Relaxed structures: Pna21 MgGeN2(100) on Cmcm KCuO2(010)

2 cells of MgGeN2(100) on 3 of KCuO2(010), with [001] along [001]; the film is strained by +4.7% and −2.1% in the plane and +0.0% along its normal. The learned potential PET-MAD placed the film on the substrate, for up to three pairs of terminations. DFT then relaxed up to 6 Å on each side of the interface, with the rest of the substrate held and the rest of the film rigid, and the same atoms of each slab alone.

The interface (24 Cu, 28 Ge, 24 K, 28 Mg, 56 N and 48 O atoms), relaxed in r2SCAN+rVV10:
208
Lattice="0 5.4063 0 -12.9031 0 0 0 0 56" pbc="T T F"
K -10.747 1.352 7.437
K -6.446 1.352 7.437
K -2.145 1.352 7.437
O -12.897 0.027 8.352
O -8.596 0.027 8.352
O -4.295 0.027 8.352
O -12.898 2.677 8.353
O -8.597 2.677 8.353
O -4.296 2.677 8.353
Cu -12.901 4.055 9.533
Cu -8.6 4.055 9.533
Cu -4.299 4.055 9.533
Cu -12.901 1.351 9.605
Cu -8.6 1.351 9.605
Cu -4.299 1.351 9.605
O -8.604 2.732 10.785
O -4.303 2.732 10.785
O -0.002 2.732 10.785
O -8.601 5.377 10.786
O -4.3 5.377 10.786
O 0.001 5.377 10.786
K -10.747 4.053 11.871
K -6.446 4.053 11.871
K -2.145 4.053 11.871
K -8.602 1.352 13.036
K -4.301 1.352 13.036
K 0 1.352 13.036
O -10.753 0.025 14.126
O -6.452 0.025 14.126
O -2.151 0.025 14.126
O -10.753 2.678 14.126
O -6.452 2.678 14.126
O -2.151 2.678 14.126
Cu -10.753 4.055 15.32
Cu -6.452 4.055 15.32
Cu -2.151 4.055 15.32
Cu -10.753 1.352 15.379
Cu -6.452 1.352 15.379
Cu -2.151 1.352 15.379
O -10.753 2.729 16.573
O -6.452 2.729 16.573
O -2.151 2.729 16.573
O -10.753 5.381 16.573
O -6.452 5.381 16.573
O -2.151 5.381 16.573
K -8.602 4.055 17.663
K -4.301 4.055 17.663
K 0 4.055 17.663
K -10.753 1.352 18.831
K -6.452 1.352 18.831
K -2.151 1.352 18.831
O -8.602 0.025 19.922
O -4.301 0.025 19.922
O 0 0.025 19.922
O -8.602 2.678 19.922
O -4.301 2.678 19.922
O 0 2.678 19.922
Cu -8.602 4.055 21.115
Cu -4.301 4.055 21.115
Cu 0 4.055 21.115
Cu -8.602 1.352 21.175
Cu -4.301 1.352 21.175
Cu 0 1.352 21.175
O -8.602 2.729 22.368
O -4.301 2.729 22.368
O 0 2.729 22.368
O -8.602 5.381 22.368
O -4.301 5.381 22.368
O 0 5.381 22.368
K -10.753 4.055 23.459
K -6.452 4.055 23.459
K -2.151 4.055 23.459
K -12.799 1.335 24.621
K -4.269 1.365 24.604
K -8.644 1.339 24.669
O -2.069 0.069 25.599
O -2.066 2.708 25.602
O -6.471 0.048 25.665
O -6.47 2.693 25.665
O -10.756 2.507 25.941
O -10.741 5.228 25.96
Cu -2 1.394 26.845
Cu -6.428 4.072 26.844
Cu -1.955 4.091 26.772
Cu -6.423 1.375 26.912
Cu -10.762 1.174 27.188
Cu -10.77 3.849 27.157
O -1.912 0.025 27.998
O -1.928 2.761 28.029
O -6.384 0.004 28.073
O -6.356 2.741 28.108
O -10.742 5.217 28.34
O -10.785 2.482 28.519
K -4.128 4.221 28.692
K -8.464 4.154 29.014
K -0.053 4.188 29.172
Mg -10.79 1.746 30.527
Mg -4.438 1.682 31.142
N -4.327 5.119 31.124
N -10.795 5.179 31.074
N -7.746 5.369 31.382
N -1.264 5.351 31.417
Ge -7.679 1.72 31.495
Ge -1.228 1.706 31.509
N -9.189 2.668 31.73
N -2.736 2.636 31.853
Ge -9.368 4.607 31.945
Mg -5.994 4.535 32.014
Ge -2.87 4.571 31.966
N -12.554 2.43 32.051
N -6.123 2.413 32.132
Mg -12.392 4.571 32.085
Mg -9.302 1.813 33.794
N -9.338 5.061 33.788
N -2.88 5.056 33.807
Ge -12.435 1.807 33.889
Ge -6.008 1.784 33.947
Mg -2.81 1.801 33.882
N -12.346 5.343 34.02
N -5.907 5.32 34.003
N -10.968 2.634 34.642
N -4.523 2.619 34.657
Ge -10.839 4.525 34.724
Ge -4.393 4.516 34.72
N -7.536 2.37 34.85
Mg -7.635 4.525 34.79
Mg -1.17 4.528 34.796
N -1.05 2.38 34.851
N -10.736 5.073 36.495
N -4.285 5.073 36.495
Mg -10.863 1.827 36.573
Mg -4.412 1.827 36.573
Ge -7.63 1.809 36.651
Ge -1.178 1.809 36.651
N -7.753 5.331 36.717
N -1.302 5.331 36.717
N -9.134 2.617 37.396
N -2.683 2.617 37.396
Mg -12.465 4.534 37.533
Ge -9.243 4.509 37.467
Mg -6.013 4.534 37.533
Ge -2.791 4.509 37.467
N -12.58 2.385 37.614
N -6.129 2.385 37.614
N -9.356 5.088 39.243
N -2.904 5.088 39.243
Mg -9.239 1.83 39.323
Mg -2.787 1.83 39.323
Ge -12.468 1.806 39.391
Ge -6.017 1.806 39.391
N -12.36 5.32 39.46
N -5.909 5.32 39.46
N -10.977 2.627 40.14
N -4.526 2.627 40.14
Ge -10.856 4.511 40.205
Ge -4.404 4.511 40.205
Mg -7.639 4.532 40.284
Mg -1.187 4.532 40.284
N -7.51 2.371 40.361
N -1.059 2.371 40.361
N -10.736 5.073 41.984
N -4.285 5.073 41.984
Mg -10.863 1.827 42.061
Ge -7.63 1.809 42.14
Mg -4.412 1.827 42.061
Ge -1.178 1.809 42.14
N -7.753 5.331 42.206
N -1.302 5.331 42.206
N -9.134 2.617 42.885
N -2.683 2.617 42.885
Mg -12.465 4.534 43.022
Ge -9.243 4.509 42.956
Mg -6.013 4.534 43.022
Ge -2.791 4.509 42.956
N -12.58 2.385 43.102
N -6.129 2.385 43.102
N -9.362 5.082 44.743
N -2.91 5.082 44.743
Mg -9.244 1.827 44.823
Mg -2.793 1.827 44.823
Ge -12.484 1.832 44.887
Ge -6.033 1.832 44.887
N -12.354 5.339 44.938
N -5.903 5.339 44.938
N -10.975 2.627 45.625
N -4.523 2.627 45.625
Ge -10.881 4.497 45.658
Mg -7.601 4.52 45.713
Ge -4.429 4.497 45.658
Mg -1.149 4.52 45.713
N -7.534 2.367 45.834
N -1.083 2.367 45.834
N -10.758 5.105 47.49
N -4.306 5.105 47.49
Mg -10.891 1.826 47.638
Mg -4.44 1.826 47.638
Ge -7.531 1.88 47.698
Ge -1.08 1.88 47.698
N -7.704 5.349 47.742
N -1.252 5.349 47.742
Ge -9.189 4.394 48.056
Ge -2.738 4.394 48.056
N -9.136 2.652 48.264
N -2.684 2.652 48.264
Mg -12.466 4.392 48.464
Mg -6.015 4.392 48.464
N -12.539 2.41 48.569
N -6.087 2.41 48.569

The strained slab of Pna21 MgGeN2(100) alone (28 Ge, 28 Mg and 56 N atoms), relaxed in r2SCAN+rVV10:
112
Lattice="0 5.4063 0 -12.9031 0 0 0 0 30.72" pbc="T T F"
N -10.788 5.131 6.598
N -4.337 5.131 6.597
Mg -10.868 1.703 6.699
Mg -4.417 1.703 6.698
N -7.734 5.366 6.919
N -1.282 5.366 6.919
Ge -7.688 1.706 7.089
Ge -1.236 1.707 7.089
N -9.177 2.653 7.42
N -2.725 2.653 7.42
Mg -12.432 4.54 7.528
Mg -5.98 4.54 7.527
Ge -9.345 4.589 7.461
Ge -2.893 4.59 7.461
N -12.573 2.418 7.682
N -6.121 2.418 7.682
N -9.337 5.069 9.331
N -2.885 5.069 9.331
Mg -9.265 1.809 9.441
Mg -2.814 1.809 9.441
Ge -12.446 1.791 9.502
Ge -5.995 1.791 9.502
N -12.352 5.327 9.546
N -5.901 5.327 9.546
N -10.968 2.629 10.216
N -4.517 2.629 10.216
Ge -10.838 4.528 10.268
Mg -7.63 4.533 10.338
Ge -4.386 4.528 10.268
Mg -1.179 4.533 10.338
N -7.512 2.382 10.423
N -1.06 2.382 10.423
Mg -10.862 1.831 12.133
Mg -4.41 1.831 12.133
N -10.735 5.077 12.055
N -4.283 5.077 12.055
Ge -7.628 1.813 12.211
Ge -1.177 1.813 12.211
N -7.752 5.335 12.277
N -1.3 5.335 12.277
N -9.133 2.621 12.956
N -2.681 2.621 12.956
Ge -9.241 4.513 13.027
Ge -2.79 4.513 13.027
Mg -12.464 4.537 13.093
Mg -6.012 4.537 13.093
N -12.579 2.389 13.174
N -6.127 2.389 13.174
N -9.354 5.092 14.803
N -2.903 5.092 14.803
Mg -9.238 1.834 14.883
Mg -2.786 1.834 14.883
Ge -12.467 1.81 14.951
Ge -6.015 1.81 14.951
N -12.359 5.324 15.02
N -5.907 5.324 15.02
N -10.976 2.631 15.7
N -4.524 2.631 15.7
Ge -10.854 4.515 15.765
Mg -7.637 4.536 15.844
Ge -4.403 4.515 15.765
Mg -1.186 4.536 15.844
N -7.509 2.375 15.921
N -1.057 2.375 15.921
N -10.735 5.077 17.544
N -4.283 5.077 17.544
Mg -10.862 1.831 17.621
Mg -4.41 1.831 17.621
Ge -7.628 1.813 17.7
Ge -1.177 1.813 17.7
N -7.752 5.335 17.766
N -1.3 5.335 17.766
N -9.133 2.621 18.445
N -2.681 2.621 18.445
Ge -9.241 4.513 18.516
Ge -2.79 4.513 18.516
Mg -12.464 4.537 18.582
Mg -6.012 4.537 18.582
N -12.579 2.389 18.663
N -6.127 2.389 18.663
N -9.361 5.085 20.303
N -2.909 5.085 20.303
Ge -12.483 1.836 20.448
Mg -9.243 1.831 20.383
Ge -6.031 1.836 20.448
Mg -2.791 1.831 20.383
N -12.353 5.343 20.498
N -5.901 5.343 20.498
N -10.973 2.631 21.185
N -4.522 2.631 21.185
Ge -10.879 4.501 21.218
Ge -4.428 4.501 21.218
Mg -7.6 4.524 21.273
Mg -1.148 4.524 21.273
N -7.533 2.371 21.394
N -1.081 2.371 21.394
N -10.756 5.109 23.05
N -4.305 5.109 23.05
Mg -10.89 1.83 23.198
Mg -4.438 1.83 23.198
Ge -7.53 1.884 23.258
Ge -1.078 1.884 23.258
N -7.702 5.353 23.302
N -1.251 5.353 23.302
Ge -9.188 4.398 23.616
Ge -2.736 4.398 23.616
N -9.135 2.656 23.824
N -2.683 2.656 23.824
Mg -12.465 4.396 24.024
Mg -6.013 4.396 24.024
N -12.538 2.414 24.129
N -6.086 2.414 24.129
